Relaxed structures: In0.8125Ga0.1875As0.6875P0.3125/In0.4375Al0.4375Ga0.125As0.1875P0.8125 on InP(001)

Each layer is strained to the substrate's lattice, and an alloy is one quasirandom cell.

Bulk In0.4375Al0.4375Ga0.125As0.1875P0.8125, strained in its (001) plane (7 Al, 3 As, 2 Ga, 7 In and 13 P atoms), relaxed in r2SCAN+rVV10:
32
Lattice="8.3226 0 0 0 8.3226 0 0 0 10.8979" pbc="T T T"
In 8.307 0.025 0.711
Ga 8.284 4.139 0.734
Al 4.195 4.174 0.723
Al 4.17 8.308 0.693
P 2.084 4.249 1.925
P 2.194 8.227 2.031
P 6.237 4.155 2.053
As 6.124 0.005 2.175
Al 2.114 6.196 3.331
In 2.125 2.119 3.354
Al 6.217 2.161 3.401
Al 6.223 6.162 3.389
P 0.008 6.223 4.562
P 8.231 2.095 4.653
P 4.167 6.11 4.67
P 4.271 2.203 4.76
Al 4.195 4.168 6.097
In 8.272 4.181 6.113
In 4.185 8.308 6.054
In 8.299 8.3 6.066
P 2.191 4.155 7.364
P 2.086 0.012 7.476
P 6.113 4.17 7.563
As 6.235 0.002 7.686
In 2.116 2.127 8.893
In 2.164 6.205 8.858
Al 6.157 6.166 8.913
Ga 6.198 2.168 8.961
P 8.238 2.205 10.243
As 8.233 6.124 10.206
P 4.258 6.227 10.342
P 4.238 2.095 10.365

A superlattice of the two layers (12 Al, 22 As, 8 Ga, 28 In and 26 P atoms), relaxed in r2SCAN:
96
Lattice="8.3226 0 0 0 8.3226 0 0 0 34.3525" pbc="T T T"
In 4.196 8.276 0.63
In 8.288 8.277 0.608
In 0.024 4.197 0.69
Ga 4.145 4.202 0.72
As 2.075 0.015 2.13
P 2.181 4.16 2.083
As 6.157 4.272 2.189
As 6.248 8.207 2.241
In 2.104 6.197 3.616
In 2.105 2.14 3.656
In 6.234 2.086 3.674
Ga 6.228 6.233 3.689
As 8.25 6.238 5.096
As 4.242 6.251 5.139
As 0.005 2.076 5.234
As 4.17 2.069 5.262
In 8.286 4.207 6.735
In 4.203 4.201 6.757
In 0.008 8.267 6.781
In 4.149 8.279 6.803
As 2.074 4.175 8.258
P 2.079 8.298 8.287
As 6.254 4.271 8.374
As 6.238 8.206 8.399
In 2.061 2.049 9.785
In 6.269 2.094 9.825
In 2.092 6.261 9.818
Ga 6.233 6.218 9.876
P 8.233 6.243 11.19
P 0.007 2.075 11.296
P 4.248 6.159 11.255
As 4.163 2.171 11.369
In 0.012 4.194 12.721
Ga 4.154 4.249 12.716
In 8.278 8.287 12.718
In 4.202 8.249 12.75
P 2.197 4.206 14.08
As 6.135 4.255 14.21
As 2.071 8.309 14.241
As 6.249 8.229 14.371
In 2.136 2.189 15.658
In 2.117 6.16 15.712
Ga 6.207 6.193 15.741
In 6.197 2.128 15.772
As 8.231 6.117 17.138
As 0.037 2.212 17.237
As 4.255 6.225 17.254
As 4.126 2.096 17.375
In 0.018 8.292 18.621
Al 4.136 8.285 18.645
Al 4.183 4.198 18.678
Ga 8.293 4.201 18.664
P 2.079 4.292 19.894
P 6.24 4.17 19.991
P 2.187 8.201 20.012
As 6.136 0.002 20.086
In 2.113 2.128 21.294
Al 6.221 2.161 21.336
Al 2.113 6.201 21.332
Al 6.221 6.172 21.344
P 8.319 6.226 22.543
P 8.224 2.098 22.612
P 4.177 6.114 22.65
P 4.271 2.208 22.704
In 4.187 8.319 24.027
In 8.293 8.307 24.041
Al 4.198 4.164 24.07
In 8.267 4.178 24.088
P 2.191 4.154 25.345
P 2.085 0.014 25.453
P 6.111 4.167 25.55
As 6.232 0.004 25.671
In 2.16 6.208 26.847
In 2.114 2.125 26.883
Al 6.156 6.165 26.904
Ga 6.197 2.168 26.955
P 8.235 2.199 28.244
As 8.229 6.125 28.212
P 4.258 6.228 28.339
P 4.238 2.093 28.361
In 8.295 0.026 29.628
Ga 8.282 4.132 29.638
Al 4.193 4.169 29.621
Al 4.173 8.309 29.598
P 2.087 4.235 30.83
P 2.197 8.233 30.934
P 6.229 4.15 30.96
As 6.112 0.009 31.112
Al 2.115 6.194 32.217
In 2.136 2.114 32.286
Al 6.207 2.178 32.345
Al 6.217 6.144 32.308
P 0.025 6.21 33.451
P 8.233 2.102 33.586
P 4.144 6.098 33.578
P 4.269 2.214 33.731
